Relaxed structures: amorphous Al55Y26Sr19 oxide

A learned potential made each cell by melting and quenching, and DFT then relaxed it at 0 K.

A cell of the glass, with its volume free (Al23O59Sr8Y11), relaxed in r2SCAN+rVV10:
101
Lattice="11.0528 0 0 0 11.0528 0 0 0 11.0528" pbc="T T T"
Al 0.792 6.235 0.063
O 2.665 10.558 0.068
O 0.096 4.589 0.235
Al 6.471 7.476 0.543
Al 8.588 1.995 0.589
Al 3.551 6.678 0.695
O 4.707 1.901 0.776
Y 5.532 4.139 0.868
O 6.816 5.943 1.423
Sr 10.201 8.761 1.385
Y 4.349 9.64 1.45
O 3.812 5.173 1.555
Sr 1.955 1.269 1.725
O 0.562 6.714 1.731
O 9.338 3.187 1.866
O 3.039 7.816 1.931
O 6.318 8.59 1.872
O 7.622 1.325 2.1
Al 5.8 1.498 2.092
Y 11.019 4.694 2.599
O 5.53 0.02 2.907
O 5.631 2.941 3.122
Al 1.746 7.334 3.11
O 3.086 10.523 3.074
Al 8.526 2.422 3.2
O 0.632 0.192 3.39
Y 6.961 7.062 3.438
O 0.572 8.625 3.514
O 8.587 8.585 3.453
O 0.9 2.979 3.643
O 9.352 5.574 3.663
Sr 3.547 4.445 3.798
Y 7.441 10.337 3.872
O 1.48 5.782 3.994
Al 1.682 9.949 3.99
O 9.419 1.34 4.197
Al 0.12 1.526 4.332
O 7.739 3.341 4.504
O 5.034 6.281 4.458
O 2.753 8.228 4.559
O 5.705 8.951 4.592
Al 6.075 2.578 4.883
Y 4.352 10.965 4.936
Al 8.554 4.833 5.034
Al 4.4 7.832 4.981
Sr 10.031 7.621 5.082
O 4.201 2.182 5.183
O 6.532 0.895 5.409
O 7.549 6.159 5.523
O 2.245 10.525 5.691
Sr 1.073 4.319 6.038
O 0.411 1.6 6.083
O 9.732 4.326 6.22
O 8.195 10.204 6.204
O 5.993 3.536 6.485
Sr 8.872 1.801 6.575
O 3.45 4.539 6.639
Y 5.655 5.826 6.631
O 0.083 9.701 6.633
Al 4.269 3.01 6.713
O 4.127 7.537 6.742
Y 2.003 8.309 6.789
Al 1.082 0.182 6.885
O 4.973 10.245 7.034
Al 6.651 10.737 7.034
O 0.524 6.756 7.198
Al 9.526 9.884 7.319
Al 9.701 4.41 7.983
O 9.315 8.305 8.007
O 9.762 0.262 8.257
O 6.877 0.912 8.331
O 4.248 2.374 8.3
O 6.344 7.017 8.254
O 8.508 3.298 8.445
O 1.741 0.286 8.529
Al 10.481 7.078 8.534
O 0.252 3.92 8.605
O 9.149 5.922 8.633
O 7.095 9.479 8.623
Y 4.81 8.659 8.675
Al 7.796 7.787 8.819
O 2.516 8.808 8.841
Y 6.487 3.021 8.896
Sr 2.994 4.495 9.138
Al 6.946 10.848 9.74
O 5.276 4.551 9.844
Al 1.621 10.03 9.779
Y 3.642 1.092 9.921
Al 9.971 0.344 9.958
Al 0.4 3.169 10.224
O 10.834 7.281 10.213
O 5.331 10.546 10.358
O 2.019 2.581 10.535
O 2.392 6.276 10.526
O 0.01 10.17 10.526
O 7.876 7.627 10.576
O 8.336 0.298 10.749
O 10.229 1.951 10.701
Sr 8.675 5.222 10.941
O 4.838 7.614 10.908
O 7.35 3.053 10.992

A cell of the glass, with its volume free (Al23O59Sr8Y11), relaxed in r2SCAN+rVV10:
101
Lattice="11.2154 0 0 0 11.2154 0 0 0 11.2154" pbc="T T T"
O 9.724 4.224 0.054
O 8.196 9.287 0.254
Sr 5.783 9.76 0.606
Y 2.256 10.955 0.636
Sr 9.334 1.893 0.664
Y 5.33 2.255 0.853
Al 4.859 6.339 0.972
Y 8.025 7.265 1
O 1.938 3.57 1.158
O 3.148 6.277 1.276
O 5.472 4.676 1.382
Al 10.165 4.739 1.696
O 0.328 5.833 1.702
Sr 11.122 8.305 1.668
Al 1.974 5.192 1.91
O 5.975 7.37 1.966
O 7.337 2.956 2.091
O 4.04 10.257 2.096
O 6.432 0.547 2.157
O 8.59 5.387 2.161
Al 6.986 4.626 2.309
O 1.499 9.839 2.516
O 10.585 3.375 2.643
Al 2.295 2.675 2.684
O 3.97 2.137 2.789
O 9.202 0.974 2.948
O 9.008 7.736 2.87
Al 7.54 1.559 3.078
Al 3.056 9.309 3.149
O 1.11 1.362 3.184
Al 10.595 1.887 3.506
O 2.165 4.274 3.517
O 3.443 7.778 3.824
Y 4.96 0.223 3.913
O 6.776 5.371 3.883
Sr 8.451 9.814 3.92
Al 8.471 6.37 3.968
Al 1.206 10.916 4.068
Y 5.705 7.425 4.167
O 10.834 10.2 4.343
Sr 4.789 3.76 4.53
O 2.913 10.403 4.531
O 5.904 9.58 4.587
O 7.001 1.685 4.705
O 9.65 5.467 4.861
Y 0.344 4.605 4.972
O 10.451 2.396 5.174
O 7.69 7.503 5.195
O 1.423 6.367 5.439
Al 2.958 7.133 5.374
O 4.406 6.112 5.608
O 1.179 0.409 5.808
O 4.421 1.144 5.809
O 8.58 10.689 6.239
Y 8.409 1.544 6.416
Al 0.431 1.853 6.382
Y 10.691 10.073 6.546
O 1.467 3.225 6.585
O 2.559 8.216 6.728
O 10.744 7.985 6.805
Y 3.017 10.693 6.793
O 5.027 3.676 6.924
Sr 8.936 6.399 7.01
Sr 6.731 9.294 6.963
Al 1.002 7.097 7.119
Al 4.624 5.341 7.229
Al 4.965 1.958 7.258
O 10.466 1.262 7.51
O 0.331 5.42 7.581
O 6.668 1.564 7.827
Al 1.728 4.332 7.931
O 3.056 5.45 7.967
O 5.747 6.371 8.043
O 4.73 9.971 8.089
O 1.195 10.279 8.246
O 3.772 1.224 8.348
O 9.103 4.753 8.774
O 1.092 7.415 9.02
O 7.635 8.027 8.982
O 10.041 9.568 8.968
Sr 3.528 7.925 9.068
Al 0.511 9.018 9.338
Y 10.845 0.41 9.444
Al 4.432 11.19 9.392
Al 7.161 1.431 9.528
Al 6.483 6.791 9.535
O 1.371 3.779 9.577
O 8.77 0.849 9.796
Y 10.928 5.562 9.756
Al 8.927 8.703 9.977
Al 8.226 4.344 10.205
O 5.832 0.595 10.336
O 7.195 2.934 10.468
O 3.626 10.083 10.485
O 7.328 5.75 10.674
O 5.218 7.261 10.683
O 9.861 7.328 10.707
Al 1.876 2.672 10.859
O 0.647 9.739 10.932
O 0.63 1.422 11.09
O 3.342 1.711 11.169

A cell of the glass, with its volume free (Al23O59Sr8Y11), relaxed in r2SCAN+rVV10:
101
Lattice="11.0105 0 0 0 11.0105 0 0 0 11.0105" pbc="T T T"
Al 4.845 1.222 0.062
O 5.163 5.789 0.138
O 8.987 9.396 0.142
Sr 2.3 10.111 0.112
O 10.921 6.666 0.538
O 7.732 4.463 0.579
Al 9.356 7.627 0.586
Y 10.016 0.472 0.758
O 7.617 7.083 0.767
O 0.125 2.344 1.033
O 7.956 1.525 1.211
Al 7.036 3.019 1.304
Sr 3.477 4.222 1.406
Sr 6.294 9.128 1.358
O 4.118 1.693 1.545
O 9.939 4.539 2.245
O 9.49 7.357 2.375
O 3.115 10.228 2.363
O 10.887 10.487 2.5
Al 10.992 3.163 2.58
Y 0.408 6.176 2.65
Y 8.031 5.6 2.686
O 6.804 3.538 2.935
Al 3.961 0.661 2.951
O 1.432 4.129 3.052
O 7.742 9.669 3.232
O 2.079 7.388 3.442
Al 2.95 8.919 3.505
O 4.182 4.844 3.594
Sr 7.989 1.101 3.743
O 4.584 8.294 3.666
Y 9.712 9.038 3.726
O 5.444 0.167 3.796
O 10.375 2.149 3.855
O 6.297 6.45 3.926
Al 4.509 6.536 4.004
O 3.157 1.542 4.235
Y 0.824 0.617 4.632
O 10.624 6.823 4.683
O 8.453 5.073 4.858
Y 6.484 8.968 4.888
Y 2.662 3.69 5.027
Y 6.198 4.368 4.975
O 2.219 9.628 4.952
O 9.998 10.565 5.272
Al 9.102 6.553 5.545
O 3.722 6.389 5.634
O 8.397 8.136 5.557
Y 5.062 1.181 5.675
O 7.025 2.339 5.677
Y 1.46 7.131 5.782
O 1.281 2.247 5.989
Sr 10.158 3.432 5.972
O 4.515 3.271 6.2
O 7.218 10.742 6.228
O 1.276 5.009 6.527
Al 2.631 9.868 6.638
Al 8.928 10.491 6.632
O 6.517 5.774 6.858
O 5.543 8.311 6.936
Al 4.132 7.29 7.051
O 3.986 10.889 7.068
O 9.288 1.213 7.235
O 9.351 5.872 7.223
Al 7.608 1.843 7.273
O 0.088 8.041 7.317
O 2.764 8.276 7.307
O 1.193 10.573 7.27
Al 7.86 5.096 7.747
O 7.981 3.44 7.928
Al 6.352 7.17 8.126
Sr 2.243 1.544 8.235
Al 1.271 4.406 8.206
O 9.421 9.797 8.214
Al 10.346 6.848 8.291
Al 0.27 9.6 8.42
O 6.573 1.166 8.548
O 0.057 3.065 8.526
Sr 5.032 4.027 8.554
O 4.616 6.6 8.623
Al 10.209 1.502 8.749
Y 5.286 10.163 8.827
O 2.749 3.849 8.889
O 0.528 5.789 9.09
O 6.939 8.599 9.053
O 7.188 5.863 9.182
Al 8.575 8.941 9.485
O 0.219 0.266 9.574
O 9.376 7.376 9.638
O 0.96 8.625 9.773
O 3.763 0.611 9.876
O 8.965 1.669 9.952
Al 7.27 1.356 10.27
Al 1.11 6.975 10.334
Al 4.139 7.001 10.342
O 4.38 8.734 10.46
Sr 10.021 4.064 10.733
O 6.176 0.022 10.834
O 5.979 2.619 10.843
Al 6.874 5.808 10.885
O 2.611 6.484 11.003

A cell of the glass, with its volume free (Al23O59Sr8Y11), relaxed in r2SCAN+rVV10:
101
Lattice="11.1484 0 0 0 11.1484 0 0 0 11.1484" pbc="T T T"
Y 8.863 6.496 0.312
O 7.407 0.62 0.467
O 6.81 5.725 0.569
Sr 9.097 9.937 0.816
Y 1.393 7.874 0.919
Y 5.488 0.001 1.185
O 4.693 2.202 1.204
O 1.332 5.564 1.237
Y 5.336 7.13 1.33
O 10.461 7.795 1.504
Y 1.507 0.319 1.556
O 10.502 0.504 1.734
O 1.802 2.636 1.844
Sr 10.705 3.87 1.905
Sr 6.883 3.434 2.101
O 3.273 7.426 2.231
O 8.043 8.051 2.186
O 5.52 9.225 2.344
O 4.91 5.186 2.424
O 9.118 5.534 2.408
O 1.408 9.419 2.648
O 3.501 0.169 2.653
Al 4.249 1.785 2.923
Y 2.763 5.372 2.918
Al 9.491 7.172 2.862
O 5.908 1.268 3.254
Al 6.875 8.656 3.348
Al 10.393 0.58 3.458
Al 1.729 2.774 3.647
Y 3.472 9.226 3.63
O 9.107 1.653 3.978
O 3.43 2.911 3.952
O 1.003 4.359 3.954
Al 5.579 5.5 4.024
O 6.172 7.164 3.978
Al 0.448 8.866 4.047
O 0.616 1.531 4.125
O 10.329 7.584 4.331
O 10.581 10.253 4.35
O 6.604 4.151 4.42
O 7.588 9.823 4.363
Y 7.278 0.779 4.797
O 1.789 8.213 4.998
O 4.178 5.675 5.083
O 4.442 9.55 5.605
Sr 0.285 5.839 5.785
Y 10.307 2.095 5.882
Al 6.896 3.912 6.126
Sr 9.234 9.284 6.136
Sr 5.719 7.506 6.424
O 7.826 2.443 6.487
Al 3.881 4.877 6.625
O 7.459 5.488 6.625
O 9.494 0.424 6.814
O 2.217 4.475 6.842
O 6.833 11.002 6.776
O 5.249 3.684 6.897
Al 5.164 10.494 6.915
O 4.381 0.932 7.053
O 10.711 3.806 7.114
O 1.224 1.74 7.308
Sr 2.476 8.515 7.285
Al 7.996 0.849 7.81
Al 2.781 1.108 7.811
Al 1.207 3.459 7.798
O 4.082 6.223 7.793
O 7.713 7.993 7.788
O 0.065 8.868 7.79
Al 8.294 6.342 7.853
O 10.044 6.338 7.906
Al 5.103 2.343 8.065
O 4.978 9.241 8.167
O 2.403 10.676 8.449
O 3.486 2.418 8.798
Sr 10.93 11.106 8.795
O 6.511 1.647 8.877
Al 10.746 7.639 8.919
O 8.38 10.604 9.02
O 9.094 1.837 9.141
Y 9.704 3.942 9.134
Al 7.94 8.964 9.247
O 7.982 5.49 9.352
O 0.818 3.758 9.489
Al 4.111 5.784 9.501
O 5.203 4.386 9.725
O 0.876 6.978 9.922
Al 5.118 8.867 9.853
O 9.398 8.202 9.982
Al 2.634 10.604 10.176
Al 7.679 1.673 10.255
Al 6.773 4.67 10.335
O 2.789 5.087 10.354
O 4.47 7.3 10.366
O 6.739 8.793 10.526
Al 1.015 5.297 10.568
O 4.223 10.108 10.747
O 2.254 1.036 10.778
O 7.731 3.313 10.889
O 10.343 5.012 10.916
Y 3.17 2.983 10.963
O 1.307 9.795 10.974

A cell of the glass, with its volume free (Al23O59Sr8Y11), relaxed in r2SCAN+rVV10:
101
Lattice="11.1599 0 0 0 11.1599 0 0 0 11.1599" pbc="T T T"
Al 7.165 6.548 0.023
Al 1.746 4.558 0.122
O 8.095 5.074 0.103
O 5.399 6.228 0.165
Sr 1.263 7.895 0.187
O 6.56 0.183 0.451
O 0.25 1.928 0.586
O 0.384 5.39 0.778
Al 2.103 1.41 0.965
O 1.286 10.54 0.989
Al 10.705 10.489 0.955
O 2.561 3.318 1.07
O 3.515 8.753 1.119
O 6.521 2.715 1.206
O 10.222 8.851 1.217
Y 4.759 3.858 1.373
O 7.309 7.655 1.421
O 3.496 0.382 1.834
Al 2.652 9.999 2.031
O 9.872 0.517 2.053
Y 5.102 7.487 2.265
Al 10.994 1.922 2.368
Al 11.005 5.113 2.403
Sr 5.741 0.728 2.641
Sr 7.898 4.129 2.663
O 1.457 1.49 2.776
O 5.551 5.28 2.807
Y 9.108 7.915 2.841
O 9.534 5.873 2.905
O 10.518 3.473 2.953
O 4.337 2.737 3.257
O 5.527 9.426 3.386
O 1.132 5.529 3.548
O 2.017 9.298 3.493
Al 8.953 0.415 3.555
O 8.32 9.974 3.591
Al 2.879 1.885 3.751
O 3.76 7.037 3.923
O 7.631 1.412 4.099
O 10.342 1.047 4.435
Al 6.925 9.31 4.423
Y 4.133 4.832 4.487
O 7.411 7.594 4.471
O 10.582 8.307 4.633
Y 1.694 7.3 4.682
Y 0.721 10.444 4.809
O 2.879 0.502 4.884
O 2.394 3.143 4.932
Y 0.463 4.197 5.188
Sr 4.029 9.537 5.285
Al 6.921 6.355 5.642
Al 7.262 0.872 5.759
O 5.946 4.901 5.774
O 6.493 10.361 5.823
Al 9.936 7.396 6.057
Al 10.063 1.554 6.167
O 9.74 3.325 6.232
O 3.057 5.998 6.205
O 0.087 6.199 6.233
O 1.692 9.078 6.261
O 8.571 6.053 6.351
O 6.053 1.867 6.494
O 0.406 0.67 6.585
O 5.85 7.458 6.562
O 8.708 0.643 6.706
Y 2.366 1.661 6.718
O 1.139 3.543 7.174
Al 4.358 6.73 7.168
O 9.341 8.545 7.23
Al 9.088 4.595 7.296
O 3.329 10.781 7.765
Y 5.737 3.625 7.872
Y 7.272 8.453 7.937
Al 2.4 9.265 7.902
Y 5.388 0.461 7.998
O 3.564 7.991 8.036
O 3.825 2.42 8.109
Sr 1.555 6.154 8.164
Sr 10.558 10.361 8.288
O 7.757 4.239 8.399
O 4.76 5.608 8.427
Al 0.302 3.319 8.651
O 10.159 4.54 8.85
O 10.803 1.768 8.926
O 6.353 10.013 9.029
O 1.193 8.868 9.105
O 6.186 1.914 9.401
Al 3.229 2.727 9.733
O 1.655 3.696 9.721
O 7.579 7.477 9.77
Al 8.66 4.14 9.932
Al 4.319 5.636 10.104
O 4.435 3.876 10.301
O 2.915 1.231 10.531
Al 10.192 1.528 10.52
O 8.683 2.457 10.625
O 2.663 5.967 10.609
O 9.917 10.955 10.604
Sr 4.372 10.431 10.714
Al 6.967 1.765 10.953
Sr 7.917 9.539 11.08

A cell of the glass, with its volume free (Al23O59Sr8Y11), relaxed in r2SCAN+rVV10:
101
Lattice="10.9986 0 0 0 10.9986 0 0 0 10.9986" pbc="T T T"
Y 9.683 9.801 0.129
O 2.588 7.274 0.152
Al 9.181 6.137 0.425
O 1.129 3.486 0.598
O 7.459 7.101 0.572
O 8.368 1.869 0.791
O 0.804 9.829 0.766
O 4.646 2.891 0.872
O 2.345 1.273 1.246
Y 6.926 3.391 1.302
O 10.65 6.485 1.478
O 3 5.295 1.646
O 10.799 1.369 1.692
O 8.428 4.974 1.707
Al 1.129 0.154 1.829
O 5.521 10.345 1.784
Al 3.007 7.115 1.876
O 8.522 10.496 1.929
Al 1.388 2.694 2.146
O 3.12 9.025 2.067
Al 4.029 3.969 2.151
O 4.771 7.177 2.199
Al 9.106 1.181 2.382
Y 6.837 6.462 2.576
Al 4.812 8.901 2.669
Al 7.024 10.162 2.699
O 5.571 4.585 2.772
Al 10.989 7.099 3.047
O 2.927 3.075 3.189
O 1.77 7.147 3.231
O 7.969 2.434 3.333
O 6.657 8.562 3.345
O 0.374 3.347 3.434
O 1.731 0.093 3.479
Sr 4.14 0.93 3.473
O 10.152 8.524 3.633
Y 9.408 4.23 3.8
O 9.665 0.619 3.995
O 6.593 0.094 4.123
Y 2.093 9.111 4.283
O 7.858 5.724 4.359
O 10.604 6.029 4.408
O 4.283 9.327 4.368
Sr 1.839 5.001 4.537
Al 9.788 10.005 4.571
Al 7.172 1.617 4.737
Sr 0.636 1.523 5.151
O 5.66 2.411 5.2
Sr 5.792 4.841 5.386
Y 8.965 7.252 5.406
O 0.303 10.068 5.467
Y 6.128 9.301 5.587
O 8.467 9.419 5.606
O 9.85 3.526 5.909
O 6.776 7.274 6.246
O 7.836 1.38 6.307
O 1.82 8.236 6.407
O 3.865 0.77 6.684
Al 4.931 2.151 6.852
Al 9.111 2.338 6.941
O 4.091 3.721 6.875
O 2.004 5.516 6.947
Al 0.762 9.514 7.032
O 10.343 1.106 7.163
O 6.905 4.752 7.538
O 9.126 6.617 7.644
O 5.192 9.606 7.62
Al 7.319 6.42 7.7
Al 2.257 7.219 7.794
Sr 10.833 4.611 7.899
Al 3.338 4.867 7.894
Sr 8.475 10.567 7.881
O 1.613 10.818 7.868
O 10.409 9.053 8.012
Al 3.505 10.602 7.99
O 4.004 6.57 8.145
O 5.912 2.133 8.367
Al 0.376 0.895 8.542
O 8.751 2.895 8.593
Al 4.803 8.184 8.633
O 3.027 8.801 8.641
Al 7.038 3.473 8.745
Al 10.224 7.506 8.776
O 0.841 6.796 8.861
O 6.492 7.307 8.94
O 0.93 2.448 9.097
O 2.982 4.491 9.573
O 3.615 0.322 9.665
O 10.226 0.436 9.794
O 7.655 9.787 10.088
O 6.704 4.162 10.31
O 10.049 4.951 10.32
Y 2.836 2.391 10.378
O 9.581 7.677 10.366
Al 6.858 8.268 10.391
O 5.077 8.624 10.403
Sr 5.925 0.464 10.475
Sr 4.826 5.801 10.623
Y 10.127 2.642 10.657
Y 1.206 5.592 10.945
Y 2.842 9.413 10.863
